Relaxed point defects in CaBi2Te4 (R-3m)

Each is one defect in a periodic cell, named by the atoms that it adds and removes. Nearby atoms may have rearranged, and its site needn't be the most stable one. Unless it was free, the lattice is the bulk crystal's, which may come from another functional.

One Te vacancy (Bi14Ca7Te27, charge +2), relaxed in r2SCAN+rVV10:
48
Lattice="-11.0561 -3.83 0 -8.8449 7.6599 0 -2.2112 -1.2767 -14.2319" pbc="T T T"
Te -11.043 -3.832 -12.34
Te -17.697 0.039 -12.323
Te -13.28 -0.049 -12.307
Te -8.845 0.01 -12.319
Te -4.425 0.025 -12.339
Te -15.46 3.836 -12.324
Te -11.059 3.828 -12.332
Bi -13.491 5.008 -10.468
Bi -13.265 -2.277 -10.403
Bi -8.591 4.977 -10.434
Bi -8.951 -2.508 -10.272
Bi -6.604 1.188 -10.278
Bi -10.983 1.37 -10.255
Bi -15.463 1.301 -10.143
Te -15.45 -1.256 -8.578
Te -6.637 -1.293 -8.615
Te -11.074 -1.205 -8.592
Te -17.689 2.574 -8.581
Te -13.238 2.627 -8.594
Te -8.774 2.596 -8.599
Te -11.108 -3.877 -5.639
Te -13.292 -0.016 -5.616
Te -8.868 -0.03 -5.622
Te -4.411 -0.048 -5.636
Te -15.486 3.803 -5.621
Te -11.08 3.82 -5.642
Te -6.649 3.801 -5.607
Bi -8.848 -2.583 -3.959
Bi -6.633 1.258 -3.952
Bi -13.272 -2.556 -3.943
Bi -15.486 1.268 -3.933
Bi -11.06 1.267 -3.944
Bi -13.261 5.093 -3.936
Bi -8.869 5.09 -3.944
Te -11.031 -1.289 -1.871
Te -6.62 -1.292 -1.873
Te -17.72 2.528 -1.873
Te -8.858 2.515 -1.859
Te -4.442 2.564 -1.868
Te -11.062 6.401 -1.864
Te -13.267 2.536 -1.816
Ca -13.238 -0.058 -0.079
Ca -15.547 3.828 -0.079
Ca -11.032 3.878 -0.063
Ca -8.805 -0.035 -0.017
Ca -4.425 0.039 -0.021
Ca -19.898 3.829 -0.012
Ca -6.672 3.81 -0.024

One Te vacancy (Bi14Ca7Te27, charge -2, atomic moments summing to 1.3 μB), relaxed in r2SCAN+rVV10:
48
Lattice="-11.0561 -3.83 0 -8.8449 7.6599 0 -2.2112 -1.2767 -14.2319" pbc="T T T"
Ca -13.267 -5.103 -14.225
Ca -15.456 -1.268 -14.194
Ca -11.076 -1.277 -14.179
Ca -6.637 -1.285 -14.216
Ca -17.705 2.528 -14.18
Ca -13.291 2.559 -14.203
Ca -8.821 2.565 -14.207
Te -11.093 -3.843 -12.373
Te -17.662 -0.03 -12.402
Te -13.268 0.043 -12.413
Te -8.833 0.008 -12.396
Te -4.409 -0.005 -12.409
Te -15.516 3.843 -12.419
Te -11.051 3.837 -12.426
Bi -15.487 1.308 -10.389
Bi -8.793 -2.577 -10.325
Bi -11.087 1.27 -10.333
Bi -6.6 1.318 -10.324
Bi -12.959 5.26 -10.169
Bi -13.266 -2.879 -10.055
Bi -9.175 5.273 -10.042
Te -11.035 -1.282 -8.67
Te -6.526 -1.257 -8.672
Te -15.443 -1.242 -8.659
Te -17.705 2.568 -8.671
Te -13.227 2.619 -8.673
Te -8.853 2.587 -8.661
Te -11.103 -3.875 -5.645
Te -13.286 -0.021 -5.63
Te -8.863 -0.022 -5.638
Te -4.422 -0.028 -5.637
Te -15.504 3.798 -5.637
Te -11.081 3.845 -5.644
Te -6.656 3.792 -5.619
Bi -13.273 -2.567 -3.937
Bi -8.857 -2.556 -3.948
Bi -15.481 1.272 -3.933
Bi -11.061 1.28 -3.944
Bi -6.641 1.262 -3.919
Bi -13.274 5.097 -3.93
Bi -8.847 5.093 -3.928
Te -11.052 -1.265 -1.889
Te -6.665 -1.301 -1.862
Te -13.272 2.543 -1.893
Te -8.841 2.549 -1.867
Te -4.416 2.543 -1.877
Te -17.691 2.551 -1.885
Te -11.068 6.379 -1.887

One Te vacancy (Bi14Ca7Te27, charge +1, atomic moments summing to 0.5 μB), relaxed in r2SCAN+rVV10:
48
Lattice="-11.0561 -3.83 0 -8.8449 7.6599 0 -2.2112 -1.2767 -14.2319" pbc="T T T"
Te -11.036 -3.83 -12.378
Te -4.434 0.022 -12.373
Te -11.064 3.813 -12.375
Te -13.286 -0.092 -12.301
Te -17.75 0.049 -12.308
Te -8.843 0.008 -12.346
Te -15.414 3.859 -12.318
Bi -13.251 -2.434 -10.364
Bi -13.291 5.105 -10.366
Bi -8.887 -2.519 -10.291
Bi -6.612 1.24 -10.289
Bi -11.01 1.341 -10.272
Bi -8.79 5.096 -10.344
Bi -15.478 1.311 -10.216
Te -15.434 -1.256 -8.612
Te -6.606 -1.276 -8.629
Te -11.062 -1.236 -8.619
Te -17.707 2.572 -8.611
Te -13.234 2.625 -8.615
Te -8.805 2.606 -8.619
Te -11.107 -3.877 -5.628
Te -13.292 -0.024 -5.611
Te -8.87 -0.032 -5.621
Te -4.415 -0.044 -5.63
Te -15.496 3.8 -5.615
Te -11.075 3.829 -5.64
Te -6.65 3.796 -5.606
Bi -13.274 -2.565 -3.933
Bi -8.855 -2.577 -3.946
Bi -15.488 1.265 -3.93
Bi -11.059 1.267 -3.947
Bi -6.638 1.255 -3.943
Bi -13.263 5.09 -3.938
Bi -8.862 5.091 -3.932
Te -11.05 -1.275 -1.87
Te -6.629 -1.3 -1.876
Te -17.701 2.537 -1.871
Te -8.855 2.521 -1.866
Te -4.443 2.555 -1.873
Te -11.063 6.378 -1.863
Te -13.262 2.534 -1.839
Ca -13.276 -0.027 -0.042
Ca -8.817 -0.026 -0.018
Ca -4.428 0.019 -0.018
Ca -19.899 3.828 -0.016
Ca -15.497 3.829 -0.038
Ca -11.044 3.838 -0.033
Ca -6.659 3.816 -0.019

One Te vacancy (Bi14Ca7Te27, charge -1, atomic moments summing to 0.7 μB), relaxed in r2SCAN+rVV10:
48
Lattice="-11.0561 -3.83 0 -8.8449 7.6599 0 -2.2112 -1.2767 -14.2319" pbc="T T T"
Ca -15.463 -1.271 -14.194
Ca -11.077 -1.268 -14.184
Ca -6.626 -1.266 -14.208
Ca -17.696 2.537 -14.188
Te -11.08 -3.834 -12.358
Te -17.688 -0.024 -12.388
Te -8.832 0.011 -12.377
Te -4.388 -0.005 -12.364
Te -13.282 0.071 -12.388
Te -11.013 3.829 -12.431
Te -15.487 3.86 -12.383
Bi -15.559 1.3 -10.359
Bi -8.775 -2.59 -10.296
Bi -11.065 1.225 -10.304
Bi -6.593 1.279 -10.313
Bi -12.931 5.094 -10.25
Bi -9.3 5.196 -10.203
Bi -13.235 -2.675 -10.128
Te -6.477 -1.29 -8.672
Te -17.802 2.54 -8.683
Te -13.244 2.568 -8.672
Te -8.861 2.601 -8.68
Te -11.011 -1.268 -8.624
Te -15.458 -1.23 -8.642
Te -11.093 -3.869 -5.634
Te -13.285 -0.017 -5.625
Te -8.853 -0.014 -5.629
Te -4.417 -0.029 -5.631
Te -15.502 3.806 -5.632
Te -6.659 3.798 -5.609
Te -11.08 3.855 -5.64
Bi -13.268 -2.567 -3.937
Bi -8.848 -2.55 -3.933
Bi -15.481 1.274 -3.936
Bi -11.059 1.286 -3.949
Bi -6.637 1.265 -3.92
Bi -13.28 5.092 -3.929
Bi -8.846 5.1 -3.917
Te -11.049 -1.247 -1.884
Te -13.274 2.542 -1.884
Te -4.403 2.544 -1.879
Te -17.69 2.555 -1.873
Te -8.846 2.554 -1.861
Te -11.06 6.396 -1.869
Te -6.658 -1.29 -1.846
Ca -11.051 -3.794 -0.011
Ca -11.094 3.842 -0.003
Ca -6.587 3.814 -0.016

One Te vacancy (Bi14Ca7Te27, charge -3, atomic moments summing to 0.6 μB), relaxed in r2SCAN+rVV10:
48
Lattice="-11.0561 -3.83 0 -8.8449 7.6599 0 -2.2112 -1.2767 -14.2319" pbc="T T T"
Ca -15.426 -1.294 -14.214
Ca -11.025 -1.341 -14.191
Ca -17.698 2.513 -14.197
Ca -13.197 2.56 -14.218
Ca -8.807 2.557 -14.205
Ca -10.996 6.337 -14.179
Te -13.217 0.036 -12.502
Te -8.785 0.002 -12.457
Te -15.486 3.812 -12.479
Te -11.034 -3.868 -12.39
Te -17.637 -0.032 -12.447
Te -4.369 -0.03 -12.435
Te -10.995 3.83 -12.414
Bi -15.531 1.314 -10.391
Bi -10.956 1.353 -10.373
Bi -8.823 -2.692 -10.329
Bi -6.707 1.363 -10.328
Bi -13.22 -2.659 -10.246
Bi -13.121 5.188 -10.221
Te -8.827 2.663 -8.755
Te -10.983 -1.27 -8.695
Te -6.587 -1.254 -8.684
Te -15.47 -1.22 -8.688
Te -17.699 2.509 -8.733
Te -13.199 2.547 -8.697
Bi -10.949 6.392 -8.394
Te -10.997 -3.901 -5.655
Te -13.234 -0.074 -5.663
Te -8.814 -0.068 -5.672
Te -4.328 -0.097 -5.743
Te -11.019 3.735 -5.654
Te -15.444 3.762 -5.684
Te -6.618 3.762 -5.674
Bi -13.214 -2.621 -3.973
Bi -8.769 -2.586 -3.96
Bi -15.429 1.229 -3.971
Bi -6.577 1.215 -3.993
Bi -13.22 5.036 -3.98
Bi -8.791 5.038 -3.952
Bi -11.01 1.196 -3.941
Te -11.004 -1.346 -1.907
Te -6.578 -1.3 -1.903
Te -17.649 2.512 -1.915
Te -13.228 2.526 -1.926
Te -8.775 2.487 -1.93
Te -4.369 2.518 -1.925
Te -11.003 6.35 -1.915
Ca -4.359 -0.019 -0.004

One Bi vacancy (Bi13Ca7Te28, charge -3), relaxed in r2SCAN+rVV10:
48
Lattice="-11.0561 -3.83 0 -8.8449 7.6599 0 -2.2112 -1.2767 -14.2319" pbc="T T T"
Ca -15.492 -1.289 -14.18
Ca -11.059 -1.266 -14.214
Ca -6.602 -1.3 -14.164
Ca -17.672 2.553 -14.185
Ca -13.262 2.587 -14.166
Ca -8.833 2.57 -14.192
Ca -11.083 6.364 -14.154
Te -11.071 -3.805 -12.412
Te -17.685 0.015 -12.418
Te -13.254 0.022 -12.409
Te -8.83 -0.014 -12.414
Te -4.426 0.017 -12.391
Te -15.48 3.822 -12.4
Te -11.021 3.821 -12.401
Bi -13.276 -2.663 -10.26
Bi -8.73 -2.473 -10.262
Bi -6.625 1.197 -10.292
Bi -15.39 1.362 -10.294
Bi -11.159 1.362 -10.263
Bi -8.933 5.165 -10.301
Te -15.472 -1.277 -8.657
Te -11.027 -1.248 -8.662
Te -17.633 2.589 -8.653
Te -13.264 2.608 -8.653
Te -8.864 2.627 -8.652
Te -6.611 -1.224 -8.631
Te -11.042 6.391 -8.634
Te -11.065 -3.852 -5.628
Te -13.284 -0.037 -5.629
Te -8.873 -0.024 -5.625
Te -4.445 -0.04 -5.621
Te -15.494 3.803 -5.62
Te -11.084 3.79 -5.615
Te -6.656 3.796 -5.614
Bi -13.278 -2.557 -3.941
Bi -8.859 -2.567 -3.926
Bi -11.047 1.24 -3.918
Bi -6.649 1.249 -3.925
Bi -15.472 1.259 -3.922
Bi -13.273 5.076 -3.917
Bi -8.852 5.106 -3.932
Te -11.06 -1.291 -1.865
Te -6.635 -1.277 -1.869
Te -13.268 2.542 -1.879
Te -4.421 2.529 -1.887
Te -17.693 2.559 -1.886
Te -8.843 2.554 -1.881
Te -11.051 6.376 -1.878

One interstitial Te atom (Bi14Ca7Te29, charge -2), loosely relaxed in r2SCAN+rVV10:
50
Lattice="-11.0561 -3.83 0 -8.8449 7.6599 0 -2.2112 -1.2767 -14.2319" pbc="T T T"
Ca -15.583 -1.25 -14.154
Ca -11.017 -1.218 -14.194
Ca -8.825 2.512 -14.226
Ca -11.024 6.34 -14.15
Te -11.156 3.638 -12.563
Te -8.583 -0.091 -12.525
Te -17.774 0.23 -12.514
Te -15.446 3.763 -12.505
Te -11.075 -3.734 -12.387
Te -13.285 -0.053 -12.396
Te -4.349 0.024 -12.374
Bi -10.794 1.047 -10.562
Bi -6.547 1.635 -10.492
Bi -9.221 5.077 -10.477
Bi -13.256 -2.532 -10.254
Bi -8.771 -2.817 -10.157
Bi -15.164 1.461 -10.159
Bi -13.592 5.277 -10.104
Te -8.835 2.607 -8.809
Te -10.938 -1.318 -8.66
Te -6.731 -0.579 -8.681
Te -12.635 2.244 -8.739
Te -18.298 2.305 -8.703
Te -15.411 -1.132 -8.618
Te -11.196 6.395 -8.571
Te -15.423 3.805 -8.372
Te -11.039 -3.813 -5.58
Te -8.9 -0.061 -5.575
Te -4.417 -0.054 -5.585
Te -13.306 -0.033 -5.598
Te -11.108 3.799 -5.573
Te -6.636 3.803 -5.646
Te -15.559 3.829 -5.151
Bi -6.657 1.263 -3.962
Bi -8.825 5.097 -3.962
Bi -13.254 -2.558 -3.913
Bi -11.075 1.251 -3.9
Bi -15.484 1.146 -3.8
Bi -13.217 5.143 -3.781
Bi -8.961 -2.511 -3.71
Te -13.307 2.504 -1.866
Te -8.83 2.526 -1.931
Te -10.942 6.367 -1.867
Te -6.617 -1.183 -1.848
Te -17.725 2.531 -1.846
Te -4.414 2.465 -1.849
Te -11.136 -1.24 -1.748
Ca -11.099 3.739 -0.07
Ca -4.264 -0.083 -0.001
Ca -15.514 3.941 -0.048

One interstitial Te atom (Bi14Ca7Te29, charge -1, atomic moments summing to 0.6 μB), loosely relaxed in r2SCAN+rVV10:
50
Lattice="-11.0561 -3.83 0 -8.8449 7.6599 0 -2.2112 -1.2767 -14.2319" pbc="T T T"
Ca -13.232 -5.077 -14.188
Ca -15.505 -1.302 -14.164
Ca -6.482 -1.327 -14.226
Ca -8.848 2.566 -14.197
Te -13.109 -0.108 -12.512
Te -8.651 -0.083 -12.457
Te -15.427 3.763 -12.511
Te -11.14 3.789 -12.497
Te -11.013 -3.777 -12.436
Te -17.672 0.125 -12.403
Te -4.382 -0.034 -12.318
Bi -15.116 1.199 -10.487
Bi -10.819 1.229 -10.515
Bi -9.04 5.026 -10.532
Bi -13.247 -2.598 -10.357
Bi -6.557 1.424 -10.371
Bi -8.85 -2.525 -10.26
Bi -13.612 4.987 -9.93
Te -15.373 -1.216 -8.667
Te -11.039 -1.133 -8.723
Te -12.851 2.265 -8.695
Te -8.791 2.637 -8.728
Te -11.161 6.304 -8.676
Te -6.813 -0.835 -8.554
Te -15.961 3.187 -8.529
Te -18.842 2.827 -8.447
Te -6.607 3.856 -5.654
Te -13.287 -0.026 -5.562
Te -8.873 -0.023 -5.562
Te -4.374 -0.024 -5.574
Te -11.042 3.822 -5.595
Te -11.086 -3.72 -5.416
Te -15.456 3.909 -5.319
Bi -6.61 1.306 -3.967
Bi -11.054 1.284 -3.91
Bi -8.795 5.113 -3.925
Bi -13.288 -2.505 -3.811
Bi -15.463 1.259 -3.845
Bi -13.171 5.142 -3.819
Bi -8.855 -2.479 -3.735
Te -6.517 -1.213 -1.865
Te -13.262 2.509 -1.857
Te -8.795 2.551 -1.908
Te -11.071 -1.215 -1.791
Te -17.684 2.56 -1.84
Te -4.454 2.557 -1.797
Te -10.934 6.388 -1.847
Ca -8.716 -0.007 -0.066
Ca -11.047 3.781 -0.07
Ca -15.451 3.873 -0.04

One interstitial Bi atom (Bi15Ca7Te28, charge +5), loosely relaxed in r2SCAN+rVV10:
50
Lattice="-11.0561 -3.83 0 -8.8449 7.6599 0 -2.2112 -1.2767 -14.2319" pbc="T T T"
Te -11.059 -3.803 -12.352
Te -8.742 -0.091 -12.377
Te -13.197 -0.011 -12.403
Te -4.396 0.018 -12.395
Te -15.521 3.785 -12.369
Te -11.014 3.873 -12.412
Te -17.697 0.019 -12.32
Bi -15.107 1.141 -10.538
Bi -13.313 5.167 -10.512
Bi -9.091 -2.404 -10.355
Bi -10.802 1.263 -10.448
Bi -6.545 1.537 -10.436
Bi -9.106 5.077 -10.35
Bi -13.287 -2.611 -10.297
Te -12.964 2.539 -8.782
Te -6.623 -1.263 -8.655
Te -8.777 2.592 -8.666
Te -15.434 -1.2 -8.649
Te -11.131 -1.098 -8.65
Te -11.219 6.372 -8.639
Te -18.605 2.966 -8.103
Bi -15.693 3.536 -7.927
Te -11.03 -3.915 -5.67
Te -13.304 0.02 -5.707
Te -8.891 -0.044 -5.685
Te -4.42 -0.029 -5.694
Te -6.575 3.744 -5.71
Te -10.986 3.811 -5.685
Te -15.457 3.827 -5.153
Bi -13.43 -2.432 -4.054
Bi -6.675 1.202 -4.046
Bi -11.079 1.307 -3.993
Bi -8.71 4.935 -3.967
Bi -15.491 1.079 -3.851
Bi -12.948 5.201 -3.864
Bi -8.977 -2.367 -3.793
Te -6.607 -1.314 -1.962
Te -11.105 -1.226 -1.899
Te -4.377 2.415 -1.943
Te -17.649 2.502 -1.909
Te -13.261 2.537 -1.928
Te -8.82 2.514 -1.937
Te -10.918 6.39 -1.94
Ca -10.987 -3.777 -0.058
Ca -4.32 -0.123 -0.058
Ca -8.76 -0.046 -0.112
Ca -15.472 3.833 -0.074
Ca -11.083 3.833 -0.085
Ca -6.626 3.818 -0.058
Ca -13.299 0.021 -0.037

One interstitial Bi atom (Bi15Ca7Te28, charge +3), relaxed in r2SCAN+rVV10:
50
Lattice="-11.0561 -3.83 0 -8.8449 7.6599 0 -2.2112 -1.2767 -14.2319" pbc="T T T"
Ca -11.061 -1.25 -14.178
Ca -22.071 2.524 -14.22
Ca -13.272 2.541 -14.229
Te -11.076 -3.825 -12.35
Te -17.704 0.02 -12.378
Te -8.815 0.023 -12.357
Te -4.395 0.036 -12.415
Te -15.511 3.832 -12.416
Te -11.009 3.786 -12.406
Te -13.284 0.021 -12.345
Bi -13.255 5.113 -10.678
Bi -8.953 -2.636 -10.37
Bi -10.899 1.222 -10.359
Bi -13.299 -2.391 -10.344
Bi -15.565 1.298 -10.338
Bi -6.579 1.384 -10.343
Bi -8.786 5.038 -10.329
Te -6.644 -1.253 -8.811
Te -13.224 2.556 -8.803
Te -11.018 6.433 -8.772
Te -11.03 -1.259 -8.626
Te -15.468 -1.2 -8.601
Te -17.705 2.566 -8.609
Te -8.786 2.564 -8.605
Bi -13.264 5.113 -7.117
Te -11.04 -3.841 -5.629
Te -13.279 -0.073 -5.634
Te -8.906 -0.006 -5.632
Te -6.658 3.815 -5.607
Te -15.516 3.782 -5.469
Te -4.465 0.008 -5.434
Te -11.044 3.811 -5.424
Bi -13.178 -2.57 -3.902
Bi -8.899 -2.483 -3.913
Bi -15.447 1.122 -3.894
Bi -11.111 1.172 -3.894
Bi -6.793 1.334 -3.877
Bi -8.736 5.194 -3.869
Bi -13.282 5.104 -3.56
Te -11.038 -1.293 -1.865
Te -8.874 2.536 -1.884
Te -4.407 2.538 -1.897
Te -17.668 2.551 -1.888
Te -6.679 -1.229 -1.833
Te -13.295 2.519 -1.82
Te -11.023 6.389 -1.827
Ca -6.628 3.808 -0.063
Ca -13.267 -0.001 -0.004
Ca -4.417 0.02 -0.012
Ca -15.52 3.863 -0.019

One interstitial Bi atom (Bi15Ca7Te28, charge +4, atomic moments summing to 0.6 μB), loosely relaxed in r2SCAN+rVV10:
50
Lattice="-11.0561 -3.83 0 -8.8449 7.6599 0 -2.2112 -1.2767 -14.2319" pbc="T T T"
Te -11.062 -3.793 -12.388
Te -13.229 -0.018 -12.392
Te -8.76 -0.033 -12.427
Te -4.396 0.006 -12.385
Te -15.513 3.784 -12.355
Te -11.057 3.846 -12.44
Te -17.696 0.035 -12.343
Bi -15.149 1.129 -10.52
Bi -10.787 1.228 -10.458
Bi -13.258 5.166 -10.495
Bi -9.023 -2.478 -10.404
Bi -6.546 1.516 -10.447
Bi -9.039 5.06 -10.423
Bi -13.251 -2.606 -10.288
Te -12.953 2.503 -8.788
Te -11.071 -1.151 -8.664
Te -6.616 -1.212 -8.695
Te -8.773 2.602 -8.681
Te -11.13 6.366 -8.651
Te -15.427 -1.228 -8.647
Te -18.399 2.858 -8.382
Bi -15.594 3.601 -7.87
Te -13.298 -0.017 -5.67
Te -8.9 -0.034 -5.667
Te -4.424 -0.033 -5.664
Te -11.022 3.828 -5.672
Te -6.6 3.77 -5.686
Te -11.09 -3.84 -5.622
Te -15.515 3.824 -5.07
Bi -13.349 -2.512 -4.011
Bi -6.678 1.217 -4.017
Bi -11.078 1.322 -3.99
Bi -8.751 5.035 -3.983
Bi -9.068 -2.387 -3.791
Bi -15.477 1.023 -3.828
Bi -13.009 5.205 -3.846
Te -6.613 -1.288 -1.943
Te -11.13 -1.208 -1.866
Te -4.433 2.437 -1.882
Te -17.671 2.536 -1.901
Te -13.276 2.532 -1.911
Te -8.845 2.538 -1.945
Te -10.958 6.387 -1.906
Ca -11.006 -3.79 -0.059
Ca -8.769 -0.011 -0.119
Ca -11.088 3.816 -0.077
Ca -6.65 3.83 -0.081
Ca -15.474 3.857 -0.084
Ca -4.355 -0.107 -0.044
Ca -13.325 0.012 -0.033

One interstitial Bi atom (Bi15Ca7Te28, charge +2, atomic moments summing to 0.7 μB), relaxed in r2SCAN+rVV10:
50
Lattice="-11.0561 -3.83 0 -8.8449 7.6599 0 -2.2112 -1.2767 -14.2319" pbc="T T T"
Ca -11.041 -1.246 -14.197
Ca -13.287 2.561 -14.23
Ca -11.026 6.358 -14.223
Te -11.067 -3.824 -12.364
Te -17.72 -0.001 -12.403
Te -13.28 0.011 -12.387
Te -8.796 -0.019 -12.383
Te -4.392 0.018 -12.399
Te -15.5 3.821 -12.393
Te -11.035 3.804 -12.391
Bi -13.252 5.099 -10.578
Bi -8.93 -2.647 -10.371
Bi -10.928 1.2 -10.383
Bi -6.596 1.363 -10.363
Bi -13.278 -2.401 -10.347
Bi -15.534 1.25 -10.342
Bi -8.771 5.035 -10.34
Te -6.689 -1.224 -8.774
Te -13.221 2.475 -8.83
Te -10.989 6.452 -8.773
Te -11.023 -1.26 -8.64
Te -15.469 -1.238 -8.612
Te -17.68 2.545 -8.616
Te -8.803 2.555 -8.628
Bi -13.265 5.111 -7.121
Te -11.069 -3.818 -5.623
Te -13.279 -0.031 -5.631
Te -8.885 0 -5.61
Te -6.662 3.817 -5.601
Te -15.54 3.763 -5.469
Te -11.003 3.78 -5.464
Te -4.47 0.087 -5.41
Bi -13.211 -2.518 -3.899
Bi -8.916 -2.481 -3.899
Bi -15.467 1.129 -3.89
Bi -11.094 1.191 -3.876
Bi -6.762 1.359 -3.853
Bi -8.757 5.204 -3.869
Bi -13.283 5.119 -3.661
Te -17.676 2.55 -1.873
Te -8.897 2.577 -1.855
Te -11.023 -1.272 -1.835
Te -6.654 -1.247 -1.847
Te -13.295 2.538 -1.834
Te -4.41 2.548 -1.848
Te -11.036 6.4 -1.848
Ca -13.266 0.001 -0.002
Ca -4.402 -0.001 -0.007
Ca -6.648 3.804 -0.041
Ca -15.507 3.859 -0.014

Te in place of one Ca atom (Bi14Ca6Te29, charge -2), relaxed in r2SCAN+rVV10:
49
Lattice="-11.0561 -3.83 0 -8.8449 7.6599 0 -2.2112 -1.2767 -14.2319" pbc="T T T"
Ca -6.666 -1.285 -14.213
Te -3.685 -1.112 -14.158
Te -17.661 -0.035 -12.377
Te -13.223 0.002 -12.398
Te -15.453 3.824 -12.381
Te -11.05 -3.799 -12.311
Te -8.811 0.043 -12.336
Te -11.03 3.743 -12.228
Te -4.504 0.287 -11.819
Bi -8.923 -2.548 -10.348
Bi -15.48 1.29 -10.323
Bi -11.062 1.374 -10.323
Bi -8.857 5.138 -10.34
Bi -13.152 -2.475 -10.19
Bi -13.283 5.181 -10.223
Bi -6.763 1.374 -10.052
Te -17.655 2.559 -8.654
Te -13.273 2.574 -8.608
Te -10.995 6.438 -8.595
Te -6.62 -1.252 -8.535
Te -15.423 -1.183 -8.544
Te -10.891 -1.24 -8.516
Te -8.975 2.698 -8.477
Te -11.021 -3.861 -5.667
Te -15.527 3.705 -5.697
Te -6.519 3.72 -5.689
Te -11.081 3.856 -5.743
Te -13.207 -0.048 -5.642
Te -8.794 -0.028 -5.643
Te -4.423 -0.043 -5.64
Bi -8.82 5.038 -4.077
Bi -13.226 -2.562 -3.989
Bi -8.81 -2.603 -3.971
Bi -11.001 1.2 -3.951
Bi -6.6 1.258 -3.956
Bi -13.289 5.011 -4.043
Bi -15.513 1.268 -3.871
Te -10.985 6.136 -2.243
Te -10.957 -1.153 -2.078
Te -17.675 2.53 -1.961
Te -6.602 -1.319 -1.865
Te -4.418 2.53 -1.886
Te -8.803 2.555 -1.87
Te -13.24 2.485 -1.843
Ca -13.169 -0.244 -0.021
Ca -8.814 -0.013 -0.018
Ca -15.495 3.792 -0.005
Ca -11.007 3.896 -0.003
Ca -6.64 3.878 -0.006

Ca in place of one Te atom (Bi14Ca8Te27, charge +2), loosely relaxed in r2SCAN+rVV10:
49
Lattice="-11.0561 -3.83 0 -8.8449 7.6599 0 -2.2112 -1.2767 -14.2319" pbc="T T T"
Ca -11.039 -1.289 -14.225
Te -11.046 -3.832 -12.398
Te -8.833 0.008 -12.362
Te -4.424 0.02 -12.388
Te -15.452 3.835 -12.367
Te -11.047 3.803 -12.396
Te -17.721 0.021 -12.331
Te -13.296 -0.047 -12.324
Bi -13.231 -2.453 -10.431
Bi -13.135 5.158 -10.363
Bi -8.822 -2.527 -10.314
Bi -15.524 1.343 -10.283
Bi -11.016 1.322 -10.266
Bi -6.594 1.286 -10.3
Bi -8.955 5.183 -10.318
Te -11.046 -1.272 -8.653
Te -6.54 -1.272 -8.656
Te -13.229 2.645 -8.652
Te -15.413 -1.254 -8.65
Te -17.757 2.576 -8.643
Te -8.826 2.636 -8.644
Ca -11.139 6.275 -7.44
Te -11.119 -3.874 -5.636
Te -13.308 -0.056 -5.637
Te -8.868 -0.046 -5.64
Te -4.456 -0.045 -5.62
Te -15.481 3.795 -5.641
Te -11.07 3.775 -5.596
Te -6.67 3.818 -5.634
Bi -13.32 -2.573 -3.925
Bi -8.721 -2.536 -3.902
Bi -11.093 1.075 -3.901
Bi -15.492 1.259 -3.945
Bi -6.777 1.367 -3.897
Bi -13.269 5.049 -3.911
Bi -8.84 5.119 -3.908
Te -11.063 -1.27 -1.902
Te -6.66 -1.315 -1.912
Te -17.706 2.542 -1.897
Te -13.254 2.528 -1.883
Te -8.843 2.522 -1.9
Te -4.444 2.531 -1.9
Te -11.067 6.366 -1.871
Ca -13.299 -0.003 -0.017
Ca -4.429 0.004 0.001
Ca -15.478 3.803 -0.015
Ca -11.071 3.834 -0.009
Ca -6.618 3.819 -0.008
Ca -8.844 7.643 -0.008

Ca in place of one Te atom (Bi14Ca8Te27, charge +4), loosely relaxed in r2SCAN+rVV10:
49
Lattice="-11.0561 -3.83 0 -8.8449 7.6599 0 -2.2112 -1.2767 -14.2319" pbc="T T T"
Te -11.038 -3.818 -12.364
Te -17.636 0.034 -12.353
Te -13.278 0.012 -12.351
Te -4.427 0.042 -12.363
Te -15.516 3.807 -12.373
Te -11.044 3.817 -12.362
Te -8.834 0.016 -12.331
Bi -13.517 5.004 -10.582
Bi -13.246 -2.214 -10.468
Bi -8.55 4.971 -10.503
Bi -8.947 -2.499 -10.291
Bi -6.58 1.2 -10.293
Bi -10.969 1.391 -10.267
Bi -15.452 1.326 -10.152
Te -6.59 -1.295 -8.651
Te -15.428 -1.249 -8.6
Te -11.072 -1.201 -8.611
Te -17.698 2.579 -8.604
Te -8.779 2.638 -8.612
Te -13.209 2.684 -8.621
Ca -11.16 6.247 -7.213
Te -11.115 -3.875 -5.645
Te -13.308 -0.045 -5.639
Te -8.874 -0.044 -5.629
Te -4.487 -0.039 -5.597
Te -11.077 3.719 -5.562
Te -15.459 3.796 -5.643
Te -6.678 3.826 -5.63
Bi -15.492 1.259 -3.958
Bi -13.332 -2.556 -3.931
Bi -8.686 -2.541 -3.914
Bi -11.098 1.034 -3.872
Bi -6.806 1.391 -3.888
Bi -13.28 5.04 -3.879
Bi -8.847 5.112 -3.908
Te -11.027 -1.319 -1.907
Te -6.653 -1.302 -1.928
Te -17.731 2.523 -1.908
Te -13.264 2.528 -1.856
Te -8.859 2.511 -1.891
Te -4.446 2.549 -1.907
Te -11.074 6.406 -1.884
Ca -13.233 -0.052 -0.103
Ca -15.564 3.806 -0.11
Ca -11.058 3.897 -0.072
Ca -8.806 -0.024 -0.004
Ca -4.427 0.045 -0.02
Ca -6.643 3.806 -0.031
Ca -8.843 7.633 -0.007
